Relaxed surfaces of HoRh2Ge2 (I4/mmm)

Miller indices refer to the conventional cell with roughly a = 4.1 Å, c = 10.2 Å. A slab's termination, or an adsorbate's site, needn't be the most stable one. Unless it was free, the lattice is the bulk crystal's, which may come from another functional.

A (001) slab (6 Ge, 3 Ho and 6 Rh atoms), relaxed in r2SCAN with the first 5 atoms held:
15
Lattice="4.097 0 0 0 4.097 0 0 0 29.4864" pbc="T T F"
Ho 2.048 2.048 12.801
Ge 0 0 14.047
Rh 2.048 0 15.366
Rh 0 2.048 15.366
Ge 2.048 2.048 16.686
Ho 0 0 8.158
Ge 2.048 2.048 8.74
Rh 2.048 0 10.206
Rh 0 2.048 10.206
Ge 0 0 11.603
Ho 0 0 17.889
Ge 2.048 2.048 19.176
Rh 2.048 0 20.414
Rh 0 2.048 20.414
Ge 0 0 21.702

A (001) slab (12 Ge, 6 Ho and 12 Rh atoms), relaxed in r2SCAN:
30
Lattice="5.794 0 0 0 5.794 0 0 0 30.7322" pbc="T T F"
Ho 0 0 8.274
Ge 2.897 0 8.834
Ge 0 2.897 8.839
Rh 1.472 1.469 10.236
Rh 4.322 1.469 10.236
Rh 1.472 4.325 10.236
Rh 4.322 4.325 10.236
Ge 0 0 11.501
Ge 2.897 2.897 11.617
Ho 0 2.897 12.829
Ho 2.897 0 12.869
Ge 0 0 13.999
Ge 2.897 2.897 14.071
Rh 1.428 1.448 15.366
Rh 4.366 1.448 15.366
Rh 1.428 4.345 15.366
Rh 4.366 4.345 15.366
Ge 2.897 0 16.661
Ge 0 2.897 16.733
Ho 0 0 17.904
Ho 2.897 2.897 17.864
Ge 2.897 0 19.115
Ge 0 2.897 19.231
Rh 1.472 1.428 20.497
Rh 4.322 1.428 20.497
Rh 1.472 4.366 20.497
Rh 4.322 4.366 20.497
Ge 0 0 21.893
Ge 2.897 2.897 21.899
Ho 0 2.897 22.458

A (103) slab (12 Ge, 6 Ho and 12 Rh atoms), relaxed in r2SCAN:
30
Lattice="4.097 0 0 -2.0485 8.0057 0 0 0 29.7813" pbc="T T F"
Rh 2.048 1.718 8.039
Ge 0 7.287 7.951
Ge 0 2.808 8.305
Ho 2.048 5.125 8.589
Rh 0 0.1 8.996
Rh 0 6.535 10.355
Ge 0 4.084 10.587
Ho 2.048 1.77 10.807
Ge 2.048 7.39 11.307
Rh 2.048 4.944 11.615
Rh 0 3.377 12.927
Ge 0 0.966 13.218
Ho 0 6.597 13.572
Ge 2.048 4.207 13.936
Rh 2.048 1.794 14.243
Rh 0 0.208 15.538
Ge 2.048 5.801 15.845
Ho 0 3.411 16.209
Ge 2.048 1.037 16.563
Rh 0 6.631 16.855
Rh 2.048 5.064 18.166
Ge 2.048 2.618 18.474
Ho 0 0.233 18.974
Ge 0 5.924 19.195
Rh 0 3.473 19.426
Rh 2.048 1.903 20.785
Ho 2.048 4.883 21.192
Ge 0 7.2 21.476
Rh 0 0.284 21.743
Ge 0 2.721 21.831

A (105) slab (24 Ge, 12 Ho and 24 Rh atoms), relaxed in r2SCAN:
60
Lattice="4.097 0 0 0 22.9112 0 0 0 26.3497" pbc="T T F"
Ge 2.048 2.455 7.855
Ge 0 13.938 8.037
Ho 0 0.343 8.177
Rh 0 16.308 8.423
Rh 2.048 4.776 8.537
Ge 0 5.815 8.973
Ge 2.048 17.218 9.009
Rh 0 2.975 9.099
Rh 2.048 14.548 9.168
Ge 0 10.132 9.649
Ge 2.048 21.523 9.569
Ho 2.048 7.892 9.792
Ho 0 19.329 9.794
Rh 2.048 1.09 10.025
Rh 0 12.574 10.01
Rh 2.048 10.717 10.872
Rh 0 22.182 10.892
Ge 2.048 13.133 11.119
Ho 0 15.637 11.149
Ge 0 1.721 11.188
Ho 2.048 4.163 11.225
Ge 0 6.494 11.505
Ge 2.048 17.979 11.521
Rh 0 8.929 11.844
Rh 2.048 20.424 11.832
Rh 2.048 7.086 12.705
Rh 0 18.547 12.708
Ge 2.048 9.515 12.983
Ge 0 20.97 13.038
Ho 2.048 0.446 13.153
Ho 0 11.942 13.196
Ge 2.048 14.33 13.312
Ge 0 2.873 13.367
Rh 0 5.303 13.645
Rh 2.048 16.752 13.641
Rh 2.048 3.459 14.506
Rh 0 14.875 14.517
Ge 2.048 5.895 14.844
Ge 0 17.321 14.828
Ho 0 8.225 15.125
Ge 2.048 10.667 15.162
Ho 2.048 19.663 15.201
Ge 0 22.166 15.231
Rh 0 1.672 15.477
Rh 2.048 13.118 15.458
Rh 0 11.298 16.325
Rh 2.048 22.725 16.34
Ho 0 4.496 16.557
Ho 2.048 15.971 16.556
Ge 2.048 2.256 16.701
Ge 0 13.777 16.781
Rh 0 20.752 17.181
Rh 2.048 9.414 17.25
Ge 0 18.081 17.341
Ge 2.048 6.574 17.377
Rh 0 7.612 17.813
Rh 2.048 18.992 17.927
Ho 2.048 12.046 18.172
Ge 2.048 21.361 18.312
Ge 0 9.934 18.495

A (104) slab (20 Ge, 10 Ho and 20 Rh atoms), relaxed in r2SCAN with the first 15 atoms held:
50
Lattice="4.097 0 0 0 19.3354 0 0 0 26.2739" pbc="T T F"
Rh 0 8.544 12.05
Ho 2.048 13.377 12.05
Ge 0 15.775 12.019
Rh 0 18.211 12.05
Ge 0 10.98 12.081
Ho 0 1.973 13.137
Ge 2.048 4.371 13.106
Rh 2.048 6.807 13.137
Rh 2.048 16.475 13.137
Ge 2.048 18.911 13.168
Rh 0 5.071 14.224
Ho 2.048 9.905 14.224
Ge 0 12.302 14.193
Rh 0 14.739 14.224
Ge 0 7.508 14.255
Ge 0 3.478 7.655
Rh 0 5.852 8.127
Ho 2.048 1.4 8.155
Ge 2.048 6.935 8.456
Rh 2.048 4.1 8.85
Ge 2.048 11.34 8.765
Ho 0 9.122 9.08
Rh 2.048 13.731 9.233
Ge 0 14.754 9.61
Ge 0 19.111 9.694
Rh 0 2.295 9.931
Rh 0 12.01 9.907
Ho 2.048 16.929 10.148
Ho 0 5.483 10.848
Rh 2.048 0.556 10.936
Ge 2.048 7.827 10.906
Ge 2.048 3.028 11.039
Rh 2.048 10.279 11.031
Rh 2.048 12.996 15.245
Ge 2.048 0.95 15.278
Rh 2.048 3.384 15.33
Ge 2.048 15.443 15.364
Ho 0 17.781 15.489
Ho 2.048 6.31 16.129
Rh 0 1.602 16.338
Rh 0 11.266 16.366
Ge 0 4.069 16.508
Ge 0 8.499 16.671
Rh 2.048 9.541 17.027
Ho 0 14.136 17.193
Rh 2.048 19.042 17.347
Ge 2.048 11.928 17.514
Ge 2.048 16.372 17.794
Rh 0 17.358 18.259
Ge 0 0.413 18.421
